Relaxed structures: Fm-3m LaTe(100) on Pm-3m MgPd(100)

1 cell of LaTe(100) on 2 of MgPd(100), with [01-1] along [011]; the film is strained by −2.8% and −2.8% in the plane and +0.8% along its normal. The learned potential PET-MAD placed the film on the substrate, for up to three pairs of terminations. DFT then relaxed up to 6 Å on each side of the interface, with the rest of the substrate held and the rest of the film rigid, and the same atoms of each slab alone.

The interface (4 La, 8 Mg, 8 Pd and 4 Te atoms), relaxed in r2SCAN+rVV10:
24
Lattice="3.1422 3.1422 0 -3.1422 3.1422 0 0 0 36" pbc="T T F"
Mg -0.002 0.003 6.502
Mg -0.002 3.145 6.502
Pd -1.57 1.572 7.966
Pd 1.572 1.573 7.966
Mg -3.14 3.143 9.578
Mg 0.002 3.143 9.578
Pd -1.57 1.571 11.133
Pd -1.57 4.714 11.133
Mg 0 3.134 12.673
Mg -0.001 6.273 12.671
Pd -1.58 4.691 14.247
Pd 1.575 4.692 14.247
Mg -0.003 3.117 15.787
Mg -0.005 6.249 15.796
Pd -1.58 4.679 17.355
Pd 1.571 4.681 17.354
Te -0.021 3.006 19.249
La -0.021 6.147 19.703
La -0.028 2.958 22.575
Te -0.029 6.099 22.879
Te -0.032 2.935 25.894
La -0.033 6.077 26.103
La -0.037 2.944 28.992
Te -0.036 6.085 29.476

The strained slab of Fm-3m LaTe(100) alone (4 La and 4 Te atoms), relaxed in r2SCAN+rVV10:
8
Lattice="3.1422 3.1422 0 -3.1422 3.1422 0 0 0 24" pbc="T T F"
Te -0.051 2.84 6.854
La -0.051 5.983 7.424
La -0.049 2.837 10.224
Te -0.049 5.979 10.542
Te -0.05 2.837 13.53
La -0.051 5.98 13.739
La -0.055 2.846 16.629
Te -0.054 5.987 17.112

The interface (4 La, 8 Mg, 8 Pd and 4 Te atoms), relaxed in r2SCAN+rVV10:
24
Lattice="3.1422 3.1422 0 -3.1422 3.1422 0 0 0 38.4" pbc="T T F"
Pd 1.57 1.57 7.471
Pd 1.57 4.713 7.471
Mg -0.001 3.142 8.865
Mg 3.141 3.142 8.865
Pd -1.57 1.572 10.471
Pd 1.572 1.572 10.471
Mg -0.001 3.142 12.003
Mg 3.141 3.142 12.003
Pd 1.569 4.713 13.538
Pd 1.568 1.571 13.574
Mg -0.005 3.141 15.108
Mg 3.137 3.14 15.108
Pd 1.565 4.711 16.621
Pd 1.562 1.568 16.782
Mg -0.008 3.141 18.203
Mg 3.133 3.139 18.203
Te 1.535 4.702 20.797
La 1.536 1.56 21.202
La 1.521 4.697 24.066
Te 1.521 1.555 24.385
Te 1.516 4.695 27.397
La 1.515 1.553 27.607
La 1.511 4.704 30.496
Te 1.512 1.56 30.98
